Relaxed structures: P63/mmc MoSe2(0001) on Pna21 CdP2(110)

12 cells of MoSe2(0001) on 2 of CdP2(110), with [1-210] along [001]; the film is strained by +4.1% and −1.5% in the plane and −0.3% along its normal. The learned potential PET-MAD placed the film on the substrate, for up to three pairs of terminations. DFT then relaxed up to 6 Å on each side of the interface, with the rest of the substrate held and the rest of the film rigid, and the same atoms of each slab alone.

The interface (32 Cd, 48 Mo, 64 P and 96 Se atoms), relaxed in r2SCAN+rVV10:
240
Lattice="10.3401 0 0 0 11.2949 0 0 0 56" pbc="T T F"
P 0.976 3.794 6.722
P 6.146 3.794 6.722
Cd 5.105 5.993 6.698
Cd 10.275 5.993 6.698
P 3.221 9.581 6.657
P 8.391 9.581 6.657
P 4.309 2.544 6.931
P 9.479 2.544 6.931
Cd 4.967 0.154 7.181
Cd 10.137 0.154 7.181
P 4.224 8.005 7.732
P 9.394 8.005 7.732
P 1.794 10.247 8.232
P 6.965 10.247 8.232
P 1.817 4.218 8.717
P 6.987 4.218 8.717
P 3.459 2.763 8.913
P 8.629 2.763 8.913
P 0.753 8.547 9.055
P 5.923 8.547 9.055
Cd 2.494 6.636 9.155
Cd 7.664 6.636 9.155
Cd 2.604 0.572 10.031
Cd 7.775 0.572 10.031
Cd 0.042 3.711 10.537
Cd 5.212 3.711 10.537
Cd 0.003 8.829 11.497
Cd 5.173 8.829 11.497
P 0.772 1.453 11.62
P 5.942 1.453 11.62
P 3.357 6.992 11.56
P 8.527 6.992 11.56
P 4.375 11.218 11.821
P 9.545 11.218 11.821
P 4.375 5.267 12.378
P 9.545 5.267 12.378
P 1.79 7.653 12.955
P 6.96 7.653 12.955
P 1.79 1.702 13.513
P 6.96 1.702 13.513
P 3.357 0.171 13.714
P 8.527 0.171 13.714
Cd 2.588 4.091 13.836
Cd 7.758 4.091 13.836
P 0.772 5.928 13.773
P 5.942 5.928 13.773
Cd 2.588 9.221 14.787
Cd 7.758 9.221 14.787
Cd 0.003 1.115 15.291
Cd 5.173 1.115 15.291
Cd 0.003 6.245 16.241
Cd 5.173 6.245 16.241
P 3.357 4.408 16.305
P 8.527 4.408 16.305
P 0.772 10.164 16.364
P 5.942 10.164 16.364
P 4.375 8.634 16.565
P 9.545 8.634 16.565
P 4.375 2.683 17.123
P 9.545 2.683 17.123
P 1.79 5.069 17.699
P 6.96 5.069 17.699
P 1.79 10.413 18.257
P 6.96 10.413 18.257
P 0.772 3.344 18.517
P 5.942 3.344 18.517
P 3.357 8.882 18.458
P 8.527 8.882 18.458
Cd 2.588 1.507 18.581
Cd 7.758 1.507 18.581
Cd 2.619 6.626 19.546
Cd 7.797 6.625 19.533
Cd 0.01 9.783 20.048
Cd 5.186 9.778 20.031
Cd 5.113 3.679 20.949
P 3.338 1.803 21.033
Cd 10.281 3.685 20.955
P 8.499 1.799 21.058
P 6.012 7.574 21.112
P 0.875 7.591 21.163
P 4.396 6.08 21.341
P 9.588 6.107 21.318
P 4.369 0.08 21.848
P 9.545 0.088 21.887
P 1.687 2.388 22.385
P 6.825 2.366 22.397
Cd 2.405 10.162 22.965
Cd 7.564 10.216 23.042
P 6.907 7.801 23.075
P 1.738 7.755 23.162
P 3.584 6.522 23.33
P 8.708 6.546 23.275
P 0.688 0.766 23.399
P 5.775 0.769 23.419
Cd 7.706 4.322 23.574
Cd 2.545 4.308 23.671
Se 2.971 1.831 26.389
Se 9.835 1.846 26.415
Se 6.434 1.85 26.429
Se 4.699 4.649 26.405
Se 1.25 4.66 26.394
Se 2.961 7.498 26.43
Se 6.402 7.468 26.423
Se 9.87 7.494 26.408
Se 1.244 10.284 26.413
Se 4.686 10.293 26.393
Se 8.134 10.3 26.389
Se 8.12 4.638 26.46
Mo 1.239 2.748 28.035
Mo 2.975 5.58 28.041
Mo 9.863 5.593 28.046
Mo 8.136 8.393 28.046
Mo 2.966 11.221 28.038
Mo 6.407 11.226 28.036
Mo 9.862 11.23 28.038
Mo 4.69 2.75 28.052
Mo 8.138 2.743 28.098
Mo 6.398 5.579 28.073
Mo 1.238 8.397 28.075
Mo 4.69 8.402 28.062
Se 2.959 1.829 29.679
Se 6.4 1.817 29.706
Se 9.878 1.822 29.702
Se 1.246 4.657 29.672
Se 4.678 4.651 29.698
Se 8.143 4.67 29.707
Se 2.97 7.473 29.702
Se 6.414 7.487 29.705
Se 9.851 7.48 29.702
Se 1.243 10.314 29.691
Se 4.687 10.312 29.686
Se 8.135 10.306 29.673
Se 1.242 2.704 32.924
Se 4.689 2.704 32.924
Se 8.136 2.704 32.924
Se 2.965 5.527 32.924
Se 6.412 5.527 32.924
Se 9.859 5.527 32.924
Se 1.242 8.351 32.924
Se 4.689 8.351 32.924
Se 8.136 8.351 32.924
Se 2.965 11.175 32.924
Se 6.412 11.175 32.924
Se 9.859 11.175 32.924
Mo 2.966 1.782 34.571
Mo 6.412 1.782 34.571
Mo 9.859 1.782 34.571
Mo 1.242 4.606 34.571
Mo 4.689 4.606 34.571
Mo 8.136 4.606 34.571
Mo 2.966 7.429 34.571
Mo 6.412 7.429 34.571
Mo 9.859 7.429 34.571
Mo 1.242 10.253 34.571
Mo 4.689 10.253 34.571
Mo 8.136 10.253 34.571
Se 1.24 2.704 36.217
Se 4.687 2.704 36.217
Se 8.134 2.704 36.217
Se 2.964 5.527 36.217
Se 6.411 5.527 36.217
Se 9.857 5.527 36.217
Se 1.24 8.351 36.217
Se 4.687 8.351 36.217
Se 8.134 8.351 36.217
Se 2.964 11.175 36.217
Se 6.411 11.175 36.217
Se 9.857 11.175 36.217
Se 2.965 1.77 39.472
Se 6.412 1.77 39.472
Se 9.858 1.77 39.472
Se 1.241 4.594 39.472
Se 4.688 4.594 39.472
Se 8.135 4.594 39.472
Se 2.965 7.418 39.472
Se 6.412 7.418 39.472
Se 9.858 7.418 39.472
Se 1.241 10.242 39.472
Se 4.688 10.242 39.472
Se 8.135 10.242 39.472
Mo 1.241 2.692 41.117
Mo 4.688 2.692 41.117
Mo 8.134 2.692 41.117
Mo 2.964 5.516 41.117
Mo 6.411 5.516 41.117
Mo 9.858 5.516 41.117
Mo 1.241 8.34 41.117
Mo 4.688 8.34 41.117
Mo 8.134 8.34 41.117
Mo 2.964 11.164 41.117
Mo 6.411 11.164 41.117
Mo 9.858 11.164 41.117
Se 2.966 1.77 42.762
Se 6.412 1.77 42.762
Se 9.859 1.77 42.762
Se 1.242 4.594 42.762
Se 4.689 4.594 42.762
Se 8.136 4.594 42.762
Se 2.966 7.418 42.762
Se 6.412 7.418 42.762
Se 9.859 7.418 42.762
Se 1.242 10.242 42.762
Se 4.689 10.242 42.762
Se 8.136 10.242 42.762
Se 1.244 2.697 46.057
Se 4.691 2.697 46.057
Se 8.138 2.697 46.057
Se 2.967 5.521 46.057
Se 6.414 5.521 46.057
Se 9.861 5.521 46.057
Se 1.244 8.344 46.057
Se 4.691 8.344 46.057
Se 8.138 8.344 46.057
Se 2.967 11.168 46.057
Se 6.414 11.168 46.057
Se 9.861 11.168 46.057
Mo 2.968 1.778 47.693
Mo 6.415 1.778 47.693
Mo 9.862 1.778 47.693
Mo 1.245 4.601 47.693
Mo 4.691 4.601 47.693
Mo 8.138 4.601 47.693
Mo 2.968 7.425 47.693
Mo 6.415 7.425 47.693
Mo 9.862 7.425 47.693
Mo 1.245 10.249 47.693
Mo 4.691 10.249 47.693
Mo 8.138 10.249 47.693
Se 1.245 2.698 49.334
Se 4.692 2.698 49.334
Se 8.139 2.698 49.334
Se 2.968 5.522 49.334
Se 6.415 5.522 49.334
Se 9.862 5.522 49.334
Se 1.245 8.346 49.334
Se 4.692 8.346 49.334
Se 8.139 8.346 49.334
Se 2.968 11.169 49.334
Se 6.415 11.169 49.334
Se 9.862 11.169 49.334

The strained slab of P63/mmc MoSe2(0001) alone (48 Mo and 96 Se atoms), relaxed in r2SCAN+rVV10:
144
Lattice="10.3401 0 0 0 11.2949 0 0 0 36" pbc="T T F"
Se 2.956 1.857 6.529
Se 6.403 1.857 6.529
Se 9.85 1.857 6.529
Se 1.233 4.681 6.529
Se 4.68 4.681 6.529
Se 8.127 4.681 6.529
Se 2.956 7.505 6.529
Se 6.403 7.504 6.529
Se 9.85 7.505 6.529
Se 1.233 10.328 6.529
Se 4.68 10.328 6.529
Se 8.127 10.328 6.529
Mo 1.233 2.778 8.169
Mo 4.68 2.778 8.169
Mo 8.127 2.778 8.169
Mo 2.957 5.602 8.169
Mo 6.403 5.601 8.169
Mo 9.85 5.602 8.169
Mo 1.233 8.426 8.169
Mo 4.68 8.425 8.169
Mo 8.127 8.426 8.169
Mo 2.957 11.249 8.169
Mo 6.403 11.249 8.169
Mo 9.85 11.249 8.169
Se 2.956 1.857 9.811
Se 6.403 1.857 9.811
Se 9.85 1.857 9.811
Se 1.233 4.681 9.811
Se 4.68 4.681 9.811
Se 8.127 4.681 9.811
Se 2.956 7.505 9.811
Se 6.403 7.505 9.811
Se 9.85 7.505 9.811
Se 1.233 10.329 9.811
Se 4.68 10.328 9.811
Se 8.127 10.329 9.811
Se 1.229 2.765 13.09
Se 4.676 2.765 13.09
Se 8.123 2.765 13.09
Se 2.953 5.589 13.09
Se 6.399 5.589 13.09
Se 9.846 5.589 13.09
Se 1.229 8.412 13.09
Se 4.676 8.412 13.09
Se 8.123 8.412 13.09
Se 2.953 11.236 13.09
Se 6.399 11.236 13.09
Se 9.846 11.236 13.09
Mo 2.953 1.843 14.736
Mo 6.399 1.843 14.736
Mo 9.846 1.843 14.736
Mo 1.229 4.667 14.736
Mo 4.676 4.667 14.736
Mo 8.123 4.667 14.736
Mo 2.953 7.491 14.736
Mo 6.399 7.491 14.736
Mo 9.846 7.491 14.736
Mo 1.229 10.315 14.736
Mo 4.676 10.315 14.736
Mo 8.123 10.315 14.736
Se 1.228 2.765 16.383
Se 4.675 2.765 16.383
Se 8.121 2.765 16.383
Se 2.951 5.589 16.383
Se 6.398 5.589 16.383
Se 9.845 5.589 16.383
Se 1.228 8.413 16.383
Se 4.675 8.413 16.383
Se 8.121 8.413 16.383
Se 2.951 11.236 16.383
Se 6.398 11.236 16.383
Se 9.845 11.236 16.383
Se 2.952 1.832 19.637
Se 6.399 1.832 19.637
Se 9.845 1.832 19.637
Se 1.229 4.656 19.637
Se 4.675 4.656 19.637
Se 8.122 4.656 19.637
Se 2.952 7.479 19.637
Se 6.399 7.479 19.637
Se 9.845 7.479 19.637
Se 1.229 10.303 19.637
Se 4.675 10.303 19.637
Se 8.122 10.303 19.637
Mo 1.228 2.754 21.282
Mo 4.675 2.754 21.282
Mo 8.122 2.754 21.282
Mo 2.951 5.578 21.282
Mo 6.398 5.578 21.282
Mo 9.845 5.578 21.282
Mo 1.228 8.402 21.282
Mo 4.675 8.402 21.282
Mo 8.122 8.402 21.282
Mo 2.951 11.225 21.282
Mo 6.398 11.225 21.282
Mo 9.845 11.225 21.282
Se 2.953 1.832 22.928
Se 6.399 1.832 22.928
Se 9.846 1.832 22.928
Se 1.229 4.656 22.928
Se 4.676 4.656 22.928
Se 8.123 4.656 22.928
Se 2.953 7.479 22.928
Se 6.399 7.479 22.928
Se 9.846 7.479 22.928
Se 1.229 10.303 22.928
Se 4.676 10.303 22.928
Se 8.123 10.303 22.928
Se 1.231 2.758 26.223
Se 4.678 2.758 26.223
Se 8.125 2.758 26.223
Se 2.955 5.582 26.223
Se 6.401 5.582 26.223
Se 9.848 5.582 26.223
Se 1.231 8.406 26.223
Se 4.678 8.406 26.223
Se 8.125 8.406 26.223
Se 2.955 11.229 26.223
Se 6.401 11.229 26.223
Se 9.848 11.229 26.223
Mo 2.955 1.839 27.859
Mo 6.402 1.839 27.859
Mo 9.849 1.839 27.859
Mo 1.232 4.663 27.859
Mo 4.679 4.663 27.859
Mo 8.126 4.663 27.859
Mo 2.955 7.486 27.859
Mo 6.402 7.486 27.859
Mo 9.849 7.486 27.859
Mo 1.232 10.31 27.859
Mo 4.679 10.31 27.859
Mo 8.126 10.31 27.859
Se 1.232 2.76 29.5
Se 4.679 2.76 29.5
Se 8.126 2.76 29.5
Se 2.956 5.583 29.5
Se 6.402 5.583 29.5
Se 9.849 5.583 29.5
Se 1.232 8.407 29.5
Se 4.679 8.407 29.5
Se 8.126 8.407 29.5
Se 2.956 11.231 29.5
Se 6.402 11.231 29.5
Se 9.849 11.231 29.5
